Relaxed crystal structures

SrAg2O2 (P41212), relaxed in r2SCAN:
{"group": "P4_12_12", "cell": {"a": 6.284, "c": 9.381}, "sites": [["Ag", "8b", 0.0171, 0.2534, 0.3748], ["Sr", "4a", 0.2126, 0.2126, 0], ["O", "8b", 0.1712, 0.7684, 0.4903]]}

SrAu2O2 (I41/amd), relaxed in r2SCAN:
{"group": "I4_1/amd", "origin": 2, "cell": {"a": 5.83, "c": 10.311}, "sites": [["Sr", "4a", 0, 0.75, 0.125], ["Au", "8d", 0, 0, 0.5], ["O", "8e", 0, 0.25, 0.6386]]}

Sr9O8S (P-3m1), relaxed in r2SCAN:
{"group": "P-3m1", "cell": {"a": 3.711, "c": 27.395}, "sites": [["S", "1a", 0, 0, 0], ["Sr", "2d", "1/3", "2/3", 0.07], ["O", "2d", "2/3", "1/3", 0.1237], ["Sr", "2c", 0, 0, 0.1775], ["O", "2d", "1/3", "2/3", 0.2313], ["Sr", "2d", "2/3", "1/3", 0.285], ["O", "2c", 0, 0, 0.3388], ["Sr", "2d", "1/3", "2/3", 0.3925], ["O", "2d", "2/3", "1/3", 0.4463], ["Sr", "1b", 0, 0, 0.5]]}

Sr11O10S (R-3m), relaxed in r2SCAN:
{"group": "R-3m", "cell": {"a": 3.699, "c": 100.062}, "sites": [["S", "3a", 0, 0, 0], ["Sr", "6c", 0, 0, 0.6859], ["O", "6c", 0, 0, 0.3673], ["Sr", "6c", 0, 0, 0.0487], ["O", "6c", 0, 0, 0.7301], ["Sr", "6c", 0, 0, 0.4115], ["O", "6c", 0, 0, 0.0929], ["Sr", "6c", 0, 0, 0.7744], ["O", "6c", 0, 0, 0.4558], ["Sr", "6c", 0, 0, 0.1372], ["O", "6c", 0, 0, 0.8186], ["Sr", "3b", 0, 0, 0.5]]}
